Relaxed surfaces of Ho6WF6N6 (R-3)

Miller indices refer to the conventional cell with roughly a = 9.8 Å, c = 9.4 Å. A slab's termination, or an adsorbate's site, needn't be the most stable one. Unless it was free, the lattice is the bulk crystal's, which may come from another functional.

A (0001) slab (18 F, 18 Ho, 18 N and 3 W atoms), relaxed in r2SCAN:
57
Lattice="9.4568 0 0 4.7284 8.1898 0 0 0 24.5172" pbc="T T F"
N 1.735 0.214 7.669
N 8.404 1.395 7.669
N 4.046 6.581 7.669
F 10.546 4.114 8.059
F 7.747 5.19 8.059
F 10.078 7.076 8.059
W 0 0 8.393
Ho 6.422 0.887 8.397
Ho 2.286 2.185 8.397
Ho 5.477 5.118 8.397
F 4.147 1.134 9.01
F 6.401 3.024 9.01
Ho 8.726 3.233 9.037
F 3.637 4.032 9.01
Ho 11.751 5.94 9.037
Ho 7.894 7.206 9.037
N 10.244 1.75 9.764
N 5.85 6.633 9.764
N 12.276 7.997 9.764
N 8.7 3.866 11.18
N 11.215 5.602 11.18
N 8.455 6.912 11.18
F 5.824 1.423 11.8
F 3.049 2.435 11.8
F 5.313 4.332 11.8
Ho 10.177 2.261 11.899
Ho 6.326 6.435 11.899
Ho 11.867 7.683 11.899
W 9.457 5.46 12.259
Ho 4.008 0.469 12.618
Ho 7.047 3.236 12.618
Ho 3.131 4.484 12.618
F 1.679 0.295 12.718
F 8.361 1.307 12.718
F 4.144 6.588 12.718
N 10.459 4.008 13.338
N 7.698 5.318 13.338
N 10.213 7.054 13.338
N 3.941 0.98 14.753
N 6.638 2.923 14.753
N 3.607 4.287 14.753
F 10.038 1.596 15.507
Ho 11.02 3.714 15.48
Ho 7.163 4.98 15.48
F 5.82 6.888 15.507
Ho 10.188 7.687 15.48
F 12.512 7.895 15.507
Ho 2.442 0.545 16.12
Ho 7.763 1.843 16.12
W 4.728 2.73 16.124
Ho 3.979 5.802 16.12
F 8.836 3.844 16.458
F 11.167 5.73 16.458
F 8.368 6.806 16.458
N 5.781 1.335 16.848
N 2.994 2.516 16.848
N 5.41 4.339 16.848
